Relaxed crystal structures

TmHg (Pm-3m), relaxed in PBE:
{"group": "Pm-3m", "cell": {"a": 3.674}, "sites": [["Tm", "1a", 0, 0, 0], ["Hg", "1b", 0.5, 0.5, 0.5]]}

YAu (Pm-3m), relaxed in PBE:
{"group": "Pm-3m", "cell": {"a": 3.606}, "sites": [["Y", "1a", 0, 0, 0], ["Au", "1b", 0.5, 0.5, 0.5]]}

ThTe (Pm-3m), relaxed in PBE:
{"group": "Pm-3m", "cell": {"a": 3.853}, "sites": [["Th", "1a", 0, 0, 0], ["Te", "1b", 0.5, 0.5, 0.5]]}

LaTe (Pm-3m), relaxed in PBE:
{"group": "Pm-3m", "cell": {"a": 3.942}, "sites": [["La", "1a", 0, 0, 0], ["Te", "1b", 0.5, 0.5, 0.5]]}

ThSb (Pm-3m), relaxed in PBE:
{"group": "Pm-3m", "cell": {"a": 3.861}, "sites": [["Th", "1a", 0, 0, 0], ["Sb", "1b", 0.5, 0.5, 0.5]]}

CeTe (Pm-3m), relaxed in PBE:
{"group": "Pm-3m", "cell": {"a": 3.882}, "sites": [["Ce", "1a", 0, 0, 0], ["Te", "1b", 0.5, 0.5, 0.5]]}

AcTe (Pm-3m), relaxed in PBE:
{"group": "Pm-3m", "cell": {"a": 4.07}, "sites": [["Ac", "1a", 0, 0, 0], ["Te", "1b", 0.5, 0.5, 0.5]]}

AcPo (Pm-3m), relaxed in PBE:
{"group": "Pm-3m", "cell": {"a": 4.17}, "sites": [["Ac", "1a", 0, 0, 0], ["Po", "1b", 0.5, 0.5, 0.5]]}

AcPo (Fm-3m), relaxed in PBE:
{"group": "Fm-3m", "cell": {"a": 6.863}, "sites": [["Ac", "4a", 0, 0, 0], ["Po", "4b", 0.5, 0.5, 0.5]]}

ThBi (Pm-3m), relaxed in PBE:
{"group": "Pm-3m", "cell": {"a": 3.944}, "sites": [["Th", "1a", 0, 0, 0], ["Bi", "1b", 0.5, 0.5, 0.5]]}

ThTe (Fm-3m), relaxed in PBE:
{"group": "Fm-3m", "cell": {"a": 6.316}, "sites": [["Th", "4a", 0, 0, 0], ["Te", "4b", 0.5, 0.5, 0.5]]}
